Relaxed structures from a DFT study of the Si vacancy on Pd/Si-terminated Fe2P-type Pd2Si(11-21)

They can include metastable forms and reference structures, such as a clean host or a free molecule. Learned potentials proposed many of the starting structures, and made any amorphous part.

A slab (72 Pd and 35 Si atoms), relaxed in r2SCAN with the first 42 atoms held:
107
Lattice="4.9981 14.5252 0 -8.5377 7.2626 0 0 0 23" pbc="T T F"
Si -1.527 6.855 6.5
Si -2.707 14.118 6.5
Si 4.651 14.117 6.5
Pd -7.298 8.72 6.57
Pd 0.06 8.72 6.57
Pd -1.12 15.982 6.57
Pd -5.493 10.842 7.006
Pd 1.865 10.842 7.006
Pd 0.685 18.105 7.006
Pd -1.606 4.472 7.059
Pd -3.866 6.394 7.059
Pd -2.786 11.734 7.059
Pd -5.046 13.657 7.059
Pd 2.312 13.657 7.059
Pd -3.966 18.997 7.059
Pd -1.467 1.68 7.435
Pd -6.644 6.084 7.435
Pd 0.713 6.084 7.435
Pd -2.647 8.942 7.435
Pd -0.466 13.347 7.435
Pd -3.827 16.205 7.435
Si 0.486 3.455 7.688
Si -5.206 8.296 7.688
Si 2.152 8.297 7.688
Si -0.694 10.717 7.688
Si 0.972 15.559 7.688
Si -1.874 17.98 7.688
Si -3.193 4.896 8.876
Pd -1.606 6.761 8.946
Si -4.373 12.159 8.876
Si 2.985 12.159 8.876
Pd -2.786 14.024 8.946
Pd 4.572 14.024 8.946
Pd -7.159 8.884 9.382
Pd 0.199 8.884 9.382
Pd -4.452 9.776 9.435
Pd 2.905 9.776 9.435
Pd -6.712 11.698 9.435
Pd 0.646 11.698 9.435
Pd -0.981 16.146 9.382
Pd 1.726 17.038 9.435
Pd -0.534 18.961 9.435
Pd 1.794 14.265 9.741
Pd -4.287 6.98 9.79
Pd -2.136 11.368 9.828
Pd -5.48 14.261 9.81
Pd -0.977 4.147 9.896
Si -6.818 6.377 9.937
Si -3.515 16.073 9.921
Pd -3.361 18.669 9.902
Si -1.241 1.451 10.015
Si 0.519 6.341 9.968
Si -2.37 8.782 9.959
Si -0.64 13.648 10.018
Si 0.082 17.377 11.237
Si 1.258 10.143 11.267
Si -6.108 10.194 11.31
Pd -4.525 12.062 11.309
Pd -3.421 4.823 11.402
Pd 2.752 12.097 11.431
Pd -6.104 7.819 11.721
Pd -3.631 21.161 11.708
Pd 0.077 2.281 11.783
Pd -1.38 6.703 11.758
Pd 1.22 7.754 11.779
Pd -1.092 9.524 11.815
Pd -2.611 14.021 11.799
Pd -2.231 16.824 11.779
Pd 0.093 14.943 11.944
Pd -0.058 12.128 11.992
Pd 2.324 16.731 12.127
Pd -1.247 19.455 12.07
Pd 1.16 4.915 12.153
Pd -5.026 16.608 12.155
Si -3.863 7.034 12.31
Pd -3.911 9.522 12.349
Si -2.423 11.579 12.395
Si -5.115 14.156 12.422
Si -1.282 4.298 12.515
Si -3.611 18.837 12.481
Si 1.469 13.199 13.475
Si -7.8 8.022 13.692
Pd -6.332 9.905 13.724
Pd 1.107 10.054 13.704
Pd -0.051 17.405 13.652
Si -0.35 8.152 13.767
Si -1.558 15.501 13.812
Pd 3.354 14.807 13.878
Pd -5.069 12.314 14.016
Pd -2.639 7.734 14.161
Pd 3.256 11.834 14.199
Pd -1.234 13.176 14.166
Pd -3.098 4.731 14.287
Pd -0.579 5.837 14.301
Pd -5.35 7.26 14.25
Pd -1.86 10.413 14.343
Pd -2.782 20.272 14.315
Pd -0.517 2.91 14.413
Pd 1.886 7.354 14.43
Pd -3.727 14.685 14.384
Pd -2.967 17.418 14.369
Si -5.544 4.994 14.468
Si -5.24 16.662 14.646
Si 2.184 16.872 14.566
Si 1.285 4.604 14.745
Pd 0.71 15.03 14.753
Si -3.091 12.279 15.151

A slab (72 Pd and 35 Si atoms), relaxed in r2SCAN with the first 42 atoms held:
107
Lattice="4.9981 14.5252 0 -8.5377 7.2626 0 0 0 23" pbc="T T F"
Si -1.527 6.855 6.5
Si -2.707 14.118 6.5
Si 4.651 14.117 6.5
Pd -7.298 8.72 6.57
Pd 0.06 8.72 6.57
Pd -1.12 15.982 6.57
Pd -5.493 10.842 7.006
Pd 1.865 10.842 7.006
Pd 0.685 18.105 7.006
Pd -1.606 4.472 7.059
Pd -3.866 6.394 7.059
Pd -2.786 11.734 7.059
Pd -5.046 13.657 7.059
Pd 2.312 13.657 7.059
Pd -3.966 18.997 7.059
Pd -1.467 1.68 7.435
Pd -6.644 6.084 7.435
Pd 0.713 6.084 7.435
Pd -2.647 8.942 7.435
Pd -0.466 13.347 7.435
Pd -3.827 16.205 7.435
Si 0.486 3.455 7.688
Si -5.206 8.296 7.688
Si 2.152 8.297 7.688
Si -0.694 10.717 7.688
Si 0.972 15.559 7.688
Si -1.874 17.98 7.688
Si -3.193 4.896 8.876
Pd -1.606 6.761 8.946
Si -4.373 12.159 8.876
Si 2.985 12.159 8.876
Pd -2.786 14.024 8.946
Pd 4.572 14.024 8.946
Pd -7.159 8.884 9.382
Pd 0.199 8.884 9.382
Pd -4.452 9.776 9.435
Pd 2.905 9.776 9.435
Pd -6.712 11.698 9.435
Pd 0.646 11.698 9.435
Pd -0.981 16.146 9.382
Pd 1.726 17.038 9.435
Pd -0.534 18.961 9.435
Pd -5.543 14.257 9.765
Pd -0.972 4.132 9.867
Si -6.84 6.357 9.946
Pd -4.277 6.98 9.867
Si -2.349 8.798 9.948
Pd -2.172 11.428 9.9
Pd 1.901 14.244 9.852
Pd -3.325 18.681 9.889
Si -1.177 1.522 9.966
Si 0.542 6.393 9.989
Si -0.655 13.634 9.959
Si -3.606 15.959 10.044
Si 1.249 10.091 11.248
Si -6.097 10.142 11.258
Si 0.065 17.386 11.255
Pd -3.37 4.717 11.375
Pd -4.595 12.035 11.433
Pd 2.79 11.982 11.373
Pd -2.552 13.983 11.709
Pd 0.11 2.323 11.801
Pd -1.508 6.771 11.779
Pd -6.225 7.739 11.792
Pd -1.087 9.608 11.789
Pd 4.632 14.047 11.784
Pd 0.014 15.033 11.803
Pd -2.256 16.846 11.79
Pd 1.172 7.747 11.879
Pd 1.086 4.931 11.975
Pd -3.876 9.228 12.118
Pd 0.004 12.212 12.065
Pd 2.318 16.536 12.139
Pd -5.042 16.567 12.103
Pd -1.174 19.456 12.064
Si -1.238 4.353 12.493
Si -4.057 6.742 12.477
Si -2.431 11.636 12.477
Si 2.148 14.005 12.498
Si -3.595 18.869 12.474
Pd -6.212 10.244 13.679
Pd 1.138 10.191 13.682
Pd -0.06 17.419 13.723
Si -7.763 8.24 13.802
Si -0.398 8.198 13.79
Si -1.643 15.434 13.77
Si -6.175 12.825 13.853
Pd -3.944 14.786 13.999
Pd -2.993 4.756 14.22
Pd -0.223 5.816 14.201
Pd -2.665 7.577 14.217
Pd 3.196 12.018 14.222
Pd -1.515 13.1 14.237
Pd 3.499 14.866 14.243
Pd -2.694 20.366 14.207
Pd -4.042 11.945 14.266
Pd -0.597 3.014 14.37
Si -5.384 5.205 14.382
Pd -5.468 7.603 14.442
Pd -1.721 10.254 14.369
Si 0.79 12.45 14.401
Pd -2.945 17.503 14.365
Pd 0.708 14.831 14.456
Si -5.182 16.831 14.513
Pd 1.849 7.7 14.607
Si -4.001 9.575 14.613
Si 2.146 16.86 14.617

A slab (72 Pd and 35 Si atoms), relaxed in r2SCAN with the first 42 atoms held:
107
Lattice="4.9981 14.5252 0 -8.5377 7.2626 0 0 0 23" pbc="T T F"
Si -1.527 6.855 6.5
Si -2.707 14.118 6.5
Si 4.651 14.117 6.5
Pd -7.298 8.72 6.57
Pd 0.06 8.72 6.57
Pd -1.12 15.982 6.57
Pd -5.493 10.842 7.006
Pd 1.865 10.842 7.006
Pd 0.685 18.105 7.006
Pd -1.606 4.472 7.059
Pd -3.866 6.394 7.059
Pd -2.786 11.734 7.059
Pd -5.046 13.657 7.059
Pd 2.312 13.657 7.059
Pd -3.966 18.997 7.059
Pd -1.467 1.68 7.435
Pd -6.644 6.084 7.435
Pd 0.713 6.084 7.435
Pd -2.647 8.942 7.435
Pd -0.466 13.347 7.435
Pd -3.827 16.205 7.435
Si 0.486 3.455 7.688
Si -5.206 8.296 7.688
Si 2.152 8.297 7.688
Si -0.694 10.717 7.688
Si 0.972 15.559 7.688
Si -1.874 17.98 7.688
Si -3.193 4.896 8.876
Pd -1.606 6.761 8.946
Si -4.373 12.159 8.876
Si 2.985 12.159 8.876
Pd -2.786 14.024 8.946
Pd 4.572 14.024 8.946
Pd -7.159 8.884 9.382
Pd 0.199 8.884 9.382
Pd -4.452 9.776 9.435
Pd 2.905 9.776 9.435
Pd -6.712 11.698 9.435
Pd 0.646 11.698 9.435
Pd -0.981 16.146 9.382
Pd 1.726 17.038 9.435
Pd -0.534 18.961 9.435
Pd -2.115 11.34 9.763
Pd -3.321 18.686 9.849
Si -1.165 1.529 9.948
Pd -0.962 4.159 9.862
Pd -4.306 6.966 9.869
Pd -5.448 14.211 9.904
Pd 1.897 14.239 9.893
Si -6.845 6.346 9.965
Si 0.521 6.354 9.95
Si -2.313 8.823 9.988
Si -0.744 13.527 10.043
Si -3.513 16.065 9.958
Si 1.225 10.115 11.247
Si -6.085 10.134 11.256
Si 0.078 17.379 11.255
Pd -3.338 4.694 11.377
Pd -4.454 11.917 11.442
Pd 2.845 11.94 11.373
Pd -2.874 14.258 11.708
Pd 0.102 2.369 11.791
Pd -1.625 6.877 11.775
Pd -6.269 7.744 11.805
Pd 1.116 7.734 11.791
Pd 4.561 14.111 11.781
Pd -0.089 15.002 11.793
Pd -2.236 16.954 11.8
Pd -1.078 9.672 11.878
Pd -3.844 9.121 11.973
Pd 1.198 4.923 12.117
Pd 0.092 12.211 12.101
Pd -5.02 16.489 12.066
Pd 2.32 16.487 12.067
Pd -1.119 19.467 12.138
Si -1.227 4.351 12.472
Si -4.048 6.739 12.501
Si -5.204 13.995 12.48
Si 2.121 14.005 12.482
Si -3.592 18.902 12.49
Pd -5.965 10.049 13.675
Pd 1.339 10.033 13.68
Pd 0.128 17.272 13.722
Si -7.696 8.201 13.808
Si -0.381 8.2 13.793
Si -3.421 10.508 13.832
Si -1.576 15.394 13.775
Pd -1.845 13.018 13.993
Pd -3.366 5.083 14.223
Pd -0.63 5.863 14.208
Pd -2.759 7.986 14.205
Pd 2.811 12.355 14.222
Pd -3.898 15.141 14.239
Pd 3.461 15.145 14.216
Pd -2.963 20.378 14.23
Pd -4.638 12.463 14.269
Si -2.538 2.793 14.384
Pd -0.156 3.099 14.437
Pd -5.467 7.175 14.378
Pd 1.863 7.228 14.374
Pd 0.675 14.443 14.373
Si -4.917 17.306 14.402
Pd -2.553 17.618 14.447
Si 0.369 12.125 14.514
Si 1.555 4.866 14.612
Pd -1.236 10.338 14.603
Si -0.78 19.364 14.618

A slab (144 Pd and 72 Si atoms), relaxed in r2SCAN with the first 84 atoms held:
216
Lattice="12.356 14.5252 0 -9.7175 14.5252 0 0 0 23" pbc="T T F"
Si -1.527 6.855 6.5
Si 5.831 6.855 6.5
Si -2.707 14.117 6.5
Si 4.651 14.117 6.5
Si 12.009 14.117 6.5
Si 3.471 21.38 6.5
Pd 1.24 1.457 6.57
Pd 0.06 8.72 6.57
Pd 7.418 8.72 6.57
Pd -1.12 15.982 6.57
Pd 6.238 15.982 6.57
Pd 5.058 23.245 6.57
Pd 3.045 3.58 7.006
Pd -5.493 10.842 7.006
Pd 1.865 10.842 7.006
Pd 9.223 10.842 7.006
Pd 0.685 18.105 7.006
Pd 8.043 18.105 7.006
Pd -1.606 4.472 7.059
Pd -3.866 6.394 7.059
Pd 3.492 6.394 7.059
Pd -2.786 11.734 7.059
Pd 4.572 11.734 7.059
Pd -5.046 13.657 7.059
Pd 2.312 13.657 7.059
Pd 9.67 13.657 7.059
Pd -3.966 18.997 7.059
Pd 3.392 18.997 7.059
Pd 1.132 20.919 7.059
Pd 2.212 26.259 7.059
Pd 0.713 6.084 7.435
Pd -2.647 8.942 7.435
Pd 4.711 8.942 7.435
Pd -7.824 13.347 7.435
Pd -0.466 13.347 7.435
Pd 6.891 13.347 7.435
Pd -3.826 16.205 7.435
Pd 3.531 16.205 7.435
Pd 10.889 16.205 7.435
Pd -1.646 20.609 7.435
Pd 5.712 20.609 7.435
Pd 2.351 23.468 7.435
Si 0.486 3.455 7.688
Si -5.206 8.296 7.688
Si 2.152 8.296 7.688
Si -0.694 10.717 7.688
Si 6.664 10.717 7.688
Si -6.385 15.559 7.688
Si 0.972 15.559 7.688
Si 8.33 15.559 7.688
Si -1.874 17.98 7.688
Si 5.484 17.98 7.688
Si -0.207 22.822 7.688
Si 4.304 25.243 7.688
Si -3.193 4.896 8.876
Si 4.165 4.896 8.876
Pd -1.606 6.761 8.946
Pd 5.751 6.761 8.946
Si -4.373 12.159 8.876
Si 2.985 12.159 8.876
Si 10.343 12.159 8.876
Pd -2.786 14.024 8.946
Pd 4.572 14.024 8.946
Pd 11.929 14.024 8.946
Si 1.805 19.422 8.876
Pd 3.392 21.286 8.946
Pd 1.379 1.621 9.382
Pd 1.826 4.435 9.435
Pd 0.199 8.884 9.382
Pd 7.557 8.884 9.382
Pd -4.452 9.776 9.435
Pd 2.905 9.776 9.435
Pd -6.712 11.698 9.435
Pd 0.646 11.698 9.435
Pd 8.004 11.698 9.435
Pd -0.981 16.146 9.382
Pd 6.377 16.146 9.382
Pd -5.632 17.038 9.435
Pd 1.726 17.038 9.435
Pd 9.083 17.038 9.435
Pd -0.534 18.961 9.435
Pd 6.824 18.961 9.435
Pd 5.197 23.409 9.382
Pd 0.546 24.301 9.435
Pd -0.962 4.145 9.908
Pd -4.268 6.979 9.871
Pd 3.09 6.979 9.871
Si -2.331 8.815 9.932
Si 5.027 8.815 9.932
Pd -2.142 11.408 9.908
Pd 5.216 11.408 9.908
Pd -5.448 14.242 9.871
Pd 1.91 14.242 9.871
Pd 9.268 14.242 9.871
Si -3.511 16.078 9.932
Si 3.847 16.078 9.932
Si 11.205 16.078 9.932
Pd -3.322 18.67 9.908
Pd 4.036 18.67 9.908
Pd 0.73 21.504 9.871
Si 2.667 23.34 9.932
Pd 2.856 25.933 9.908
Si 0.524 6.351 9.976
Si -8.014 13.614 9.976
Si -0.656 13.614 9.976
Si 6.701 13.614 9.976
Si -1.836 20.876 9.976
Si 5.522 20.877 9.976
Si 2.407 2.857 11.246
Si -6.13 10.12 11.246
Si 1.227 10.12 11.246
Si 8.585 10.12 11.246
Si 0.047 17.383 11.246
Si 7.405 17.383 11.246
Pd 3.973 4.711 11.377
Pd -4.565 11.974 11.377
Pd 2.793 11.974 11.377
Pd 10.151 11.974 11.377
Pd 1.613 19.237 11.377
Pd 8.971 19.237 11.377
Pd 0.11 2.274 11.834
Pd -1.408 6.653 11.76
Pd 1.195 7.746 11.812
Pd -1.07 9.536 11.834
Pd 6.288 9.536 11.834
Pd -2.588 13.916 11.76
Pd 4.77 13.916 11.76
Pd -7.342 15.009 11.812
Pd 0.016 15.009 11.812
Pd 7.373 15.009 11.812
Pd -2.25 16.799 11.834
Pd 5.108 16.799 11.834
Pd -3.768 21.178 11.76
Pd 3.59 21.178 11.76
Pd -1.164 22.271 11.812
Pd 6.194 22.271 11.812
Pd 3.928 24.062 11.834
Pd 2.41 28.441 11.76
Pd 1.128 4.887 12.105
Pd -3.831 9.301 12.061
Pd 3.527 9.301 12.061
Pd -7.409 12.15 12.105
Pd -0.051 12.15 12.105
Pd 7.306 12.15 12.105
Pd -5.011 16.564 12.061
Pd 2.347 16.564 12.061
Pd 9.705 16.564 12.061
Pd -1.231 19.412 12.105
Pd 6.127 19.412 12.105
Pd 1.167 23.826 12.061
Si -3.907 6.814 12.437
Si 3.451 6.814 12.437
Si -5.086 14.076 12.437
Si 2.272 14.076 12.437
Si 9.629 14.076 12.437
Si 1.092 21.339 12.437
Si -1.265 4.295 12.581
Si -2.445 11.558 12.581
Si 4.913 11.558 12.581
Si -3.625 18.821 12.581
Si 3.733 18.821 12.581
Si 2.553 26.083 12.581
Pd -5.963 10.106 13.71
Pd 1.395 10.106 13.71
Pd -7.143 17.369 13.71
Pd 0.215 17.369 13.71
Pd 7.573 17.369 13.71
Pd -0.965 24.631 13.71
Si -0.19 8.231 13.873
Si -8.728 15.494 13.873
Si -1.37 15.494 13.873
Si 5.988 15.494 13.873
Si -2.55 22.756 13.873
Si 4.808 22.756 13.873
Pd -2.542 7.904 14.113
Pd 4.816 7.904 14.113
Pd -3.722 15.167 14.113
Pd 3.636 15.167 14.113
Pd 10.993 15.167 14.113
Pd 2.456 22.429 14.113
Pd -3.16 5.096 14.192
Pd 4.198 5.096 14.192
Pd -4.339 12.358 14.192
Pd 3.018 12.358 14.192
Pd 10.376 12.358 14.192
Pd 1.839 19.621 14.192
Pd -0.417 5.912 14.271
Pd -1.597 13.174 14.271
Pd 5.761 13.174 14.271
Pd -2.777 20.437 14.271
Pd 4.581 20.437 14.271
Pd 3.401 27.7 14.271
Pd 2.085 7.288 14.382
Si -3.659 9.991 14.439
Si 3.699 9.991 14.439
Pd -6.452 14.55 14.382
Pd 0.905 14.55 14.382
Pd 8.263 14.55 14.382
Si -4.839 17.254 14.439
Si 2.519 17.254 14.439
Si 9.876 17.254 14.439
Pd -0.274 21.813 14.382
Pd 7.083 21.813 14.382
Si 1.339 24.516 14.439
Pd -0.103 3.151 14.46
Si 1.751 4.95 14.541
Pd -1.283 10.414 14.46
Pd 6.075 10.414 14.46
Si -6.786 12.212 14.541
Si 0.571 12.212 14.541
Si 7.929 12.212 14.541
Pd -2.463 17.676 14.46
Pd 4.895 17.676 14.46
Si -0.608 19.475 14.541
Si 6.749 19.475 14.541
Pd 3.715 24.939 14.46

A slab (144 Pd and 71 Si atoms), relaxed in r2SCAN with the first 84 atoms held:
215
Lattice="12.356 14.5252 0 -9.7175 14.5252 0 0 0 23" pbc="T T F"
Si -1.527 6.855 6.5
Si 5.831 6.855 6.5
Si -2.707 14.117 6.5
Si 4.651 14.117 6.5
Si 12.009 14.117 6.5
Si 3.471 21.38 6.5
Pd 1.24 1.457 6.57
Pd 0.06 8.72 6.57
Pd 7.418 8.72 6.57
Pd -1.12 15.982 6.57
Pd 6.238 15.982 6.57
Pd 5.058 23.245 6.57
Pd 3.045 3.58 7.006
Pd -5.493 10.842 7.006
Pd 1.865 10.842 7.006
Pd 9.223 10.842 7.006
Pd 0.685 18.105 7.006
Pd 8.043 18.105 7.006
Pd -1.606 4.472 7.059
Pd -3.866 6.394 7.059
Pd 3.492 6.394 7.059
Pd -2.786 11.734 7.059
Pd 4.572 11.734 7.059
Pd -5.046 13.657 7.059
Pd 2.312 13.657 7.059
Pd 9.67 13.657 7.059
Pd -3.966 18.997 7.059
Pd 3.392 18.997 7.059
Pd 1.132 20.919 7.059
Pd 2.212 26.259 7.059
Pd 0.713 6.084 7.435
Pd -2.647 8.942 7.435
Pd 4.711 8.942 7.435
Pd -7.824 13.347 7.435
Pd -0.466 13.347 7.435
Pd 6.891 13.347 7.435
Pd -3.826 16.205 7.435
Pd 3.531 16.205 7.435
Pd 10.889 16.205 7.435
Pd -1.646 20.609 7.435
Pd 5.712 20.609 7.435
Pd 2.351 23.468 7.435
Si 0.486 3.455 7.688
Si -5.206 8.296 7.688
Si 2.152 8.296 7.688
Si -0.694 10.717 7.688
Si 6.664 10.717 7.688
Si -6.385 15.559 7.688
Si 0.972 15.559 7.688
Si 8.33 15.559 7.688
Si -1.874 17.98 7.688
Si 5.484 17.98 7.688
Si -0.207 22.822 7.688
Si 4.304 25.243 7.688
Si -3.193 4.896 8.876
Si 4.165 4.896 8.876
Pd -1.606 6.761 8.946
Pd 5.751 6.761 8.946
Si -4.373 12.159 8.876
Si 2.985 12.159 8.876
Si 10.343 12.159 8.876
Pd -2.786 14.024 8.946
Pd 4.572 14.024 8.946
Pd 11.929 14.024 8.946
Si 1.805 19.422 8.876
Pd 3.392 21.286 8.946
Pd 1.379 1.621 9.382
Pd 1.826 4.435 9.435
Pd 0.199 8.884 9.382
Pd 7.557 8.884 9.382
Pd -4.452 9.776 9.435
Pd 2.905 9.776 9.435
Pd -6.712 11.698 9.435
Pd 0.646 11.698 9.435
Pd 8.004 11.698 9.435
Pd -0.981 16.146 9.382
Pd 6.377 16.146 9.382
Pd -5.632 17.038 9.435
Pd 1.726 17.038 9.435
Pd 9.083 17.038 9.435
Pd -0.534 18.961 9.435
Pd 6.824 18.961 9.435
Pd 5.197 23.409 9.382
Pd 0.546 24.301 9.435
Pd 3.076 6.993 9.845
Pd -5.453 14.238 9.839
Pd -0.963 4.15 9.906
Pd -4.264 6.978 9.872
Si -2.335 8.809 9.932
Si 5.032 8.822 9.923
Pd -2.14 11.388 9.881
Pd 5.215 11.411 9.909
Pd 1.917 14.243 9.855
Pd 9.263 14.242 9.863
Si 3.847 16.08 9.929
Si 11.209 16.083 9.92
Pd -3.315 18.656 9.911
Pd 4.035 18.674 9.909
Pd 0.722 21.506 9.861
Si 2.668 23.341 9.93
Pd 2.858 25.927 9.896
Si 0.521 6.345 9.979
Si -8.01 13.618 9.977
Si -0.652 13.616 9.968
Si 6.701 13.612 9.974
Si -3.53 16.066 9.953
Si -1.846 20.865 9.986
Si 5.521 20.876 9.974
Si -6.122 10.133 11.248
Si 1.223 10.128 11.249
Si 8.589 10.123 11.248
Si 7.407 17.382 11.247
Si 2.429 2.873 11.269
Pd 3.973 4.735 11.311
Si 0.036 17.396 11.251
Pd -4.562 12.009 11.382
Pd 2.789 11.983 11.375
Pd 10.16 11.982 11.374
Pd 1.604 19.246 11.375
Pd 8.976 19.234 11.379
Pd 0.1 2.273 11.821
Pd -1.412 6.66 11.767
Pd 1.197 7.749 11.803
Pd -1.073 9.535 11.83
Pd 6.287 9.532 11.83
Pd -2.541 13.917 11.762
Pd 4.774 13.918 11.765
Pd -7.308 15.032 11.788
Pd 0.047 15.011 11.79
Pd 7.374 15.005 11.807
Pd -2.251 16.773 11.825
Pd 5.112 16.798 11.83
Pd -3.746 21.146 11.771
Pd 3.589 21.185 11.767
Pd -1.156 22.273 11.808
Pd 6.2 22.271 11.804
Pd 3.934 24.059 11.83
Pd 2.455 28.429 11.766
Pd 1.141 4.888 12.109
Pd -3.831 9.32 12.065
Pd 3.524 9.322 12.065
Pd -7.427 12.147 12.111
Pd -0.071 12.148 12.109
Pd 7.309 12.146 12.11
Pd 2.357 16.584 12.06
Pd 9.703 16.553 12.059
Pd -4.991 16.656 12.143
Pd -1.29 19.397 12.108
Pd 6.126 19.41 12.11
Pd 1.174 23.837 12.064
Si -3.909 6.812 12.437
Si 3.461 6.845 12.389
Si 2.288 14.093 12.425
Si 9.639 14.079 12.431
Si -5.019 14.181 12.395
Si 1.094 21.35 12.43
Si -1.254 4.288 12.579
Si -2.457 11.544 12.579
Si 4.911 11.56 12.581
Si 3.726 18.817 12.578
Si 2.555 26.078 12.586
Si -3.732 18.744 12.676
Pd -5.975 10.069 13.709
Pd 1.386 10.089 13.715
Pd -7.174 17.332 13.668
Pd 0.224 17.327 13.72
Pd 7.572 17.351 13.709
Pd -0.966 24.61 13.715
Si -1.379 15.444 13.806
Si -8.705 15.465 13.843
Si -0.205 8.209 13.856
Si 5.981 15.482 13.862
Si -2.556 22.74 13.859
Si 4.788 22.725 13.853
Pd 4.114 5.212 14.042
Pd -2.561 7.891 14.122
Pd 4.811 7.937 14.102
Pd -3.705 15.143 14.114
Pd 3.622 15.166 14.121
Pd 11.004 15.15 14.107
Pd 2.432 22.417 14.128
Pd -3.176 5.083 14.19
Pd -4.362 12.321 14.2
Pd 2.987 12.363 14.19
Pd 10.348 12.353 14.195
Pd 1.791 19.612 14.193
Pd -0.427 5.886 14.27
Pd -1.636 13.146 14.299
Pd 5.742 13.168 14.277
Pd -6.443 14.452 14.31
Pd -2.814 20.425 14.293
Pd 4.547 20.412 14.279
Pd 3.368 27.67 14.305
Pd 2.066 7.257 14.359
Si 3.698 10.02 14.441
Pd 0.886 14.504 14.361
Pd 8.262 14.534 14.374
Si 9.877 17.239 14.435
Si 2.523 17.266 14.444
Pd -2.428 17.666 14.394
Pd -0.294 21.768 14.375
Pd 7.063 21.777 14.375
Si 1.338 24.525 14.443
Pd -0.107 3.127 14.459
Si -3.667 9.987 14.452
Pd -1.288 10.388 14.461
Pd 6.084 10.416 14.457
Si 7.913 12.197 14.548
Pd 4.9 17.661 14.46
Si -0.65 19.43 14.532
Pd 3.715 24.91 14.463
Si 1.746 4.892 14.561
Si -6.814 12.154 14.55
Si 0.539 12.18 14.556
Si 6.73 19.448 14.55
